Relaxed surfaces of Al2Li3H9 (P63/m)

Miller indices refer to the conventional cell with roughly a = 7.5 Å, c = 6.7 Å. A slab's termination, or an adsorbate's site, needn't be the most stable one. Unless it was free, the lattice is the bulk crystal's, which may come from another functional.

A (11-21) slab (12 Al, 54 H and 18 Li atoms), relaxed in r2SCAN+rVV10 with the first 38 atoms held:
84
Lattice="10.5043 0 0 1.4652 10.4016 0 0 0 25.7301" pbc="T T F"
H 1.497 8.677 10.541
Li 1.408 4.914 10.613
Al 10.207 2.785 10.916
H 8.465 2.398 11.11
H 10.009 4.445 11.084
H 5.052 0.22 11.179
H 4.973 8.575 11.205
Al 4.775 10.235 11.373
H 2.981 4.343 11.748
Li 3.07 8.106 11.676
H 3.41 1.579 11.78
H 3.159 10.121 11.818
H 5.788 2.529 11.91
Li 2.049 2.654 12.334
H 1.167 5.889 12.361
H 10.546 2.537 12.543
Al 4.955 1.263 12.637
Li 7.59 2.031 12.663
H 3.555 6.664 12.675
Li 10.405 4.479 13.067
Al 2.536 5.247 13.093
H 5.401 10.248 13.055
H 7.449 3.973 13.187
H 6.325 0.621 13.369
Li 5.442 3.856 13.396
H 1.704 3.981 13.82
H 4.082 4.931 13.95
H 5.798 6.791 13.912
H 4.51 2.167 13.982
Li 5.886 8.806 14.054
Al 4.181 6.676 14.357
H 3.983 8.336 14.525
H 7.986 2.065 14.646
H 9.53 4.112 14.62
H 2.439 6.29 14.551
Al 7.788 3.725 14.814
Li 6.083 1.596 15.117
H 7.459 8.235 15.189
H 8.163 9.191 6.812
Li 7.279 0.62 7.47
H 5.902 8.211 8.057
Al 7.339 8.917 8.192
H 2.802 8.708 8.347
H 8.903 0.302 8.366
H 5.669 0.11 8.55
H 10.928 8.027 8.457
H 7.216 2.014 8.843
H 9.63 2.717 9.217
H 1.515 6.001 9.193
Al 1.85 7.625 9.216
H 8.278 8.26 9.319
Li 4.46 8.418 9.26
Al 8.602 1.398 9.63
Li 10.005 9.037 9.572
H 2.905 0.06 9.747
Li 6.025 1.133 10.003
Li 2.439 10.346 10.013
H 3.317 7.232 10.097
H 7.679 0.247 10.476
H 1.329 2.856 10.494
H 10.075 0.97 10.558
H 6.162 3.654 15.236
H 7.921 5.539 15.172
H 10.317 6.263 15.254
H 5.64 9.68 15.634
Li 1.466 5.376 15.727
Li 6.517 6.565 15.717
H 4.586 6.45 15.983
Al 9.393 5.112 16.1
Li 9.455 7.874 16.158
H 11.183 8.652 16.411
H 5.977 0.509 16.537
H 8.365 3.793 16.513
Li 4.496 8.493 16.47
Al 7.106 9.287 16.514
H 10.78 4.496 16.888
H 1.822 6.4 17.18
H 8.533 8.884 17.273
H 9.093 6.208 17.364
H 6.155 8.204 17.383
Al 1.618 7.995 17.538
H 3.054 8.7 17.673
Li 10.717 5.89 18.26
H 11.297 7.721 18.918
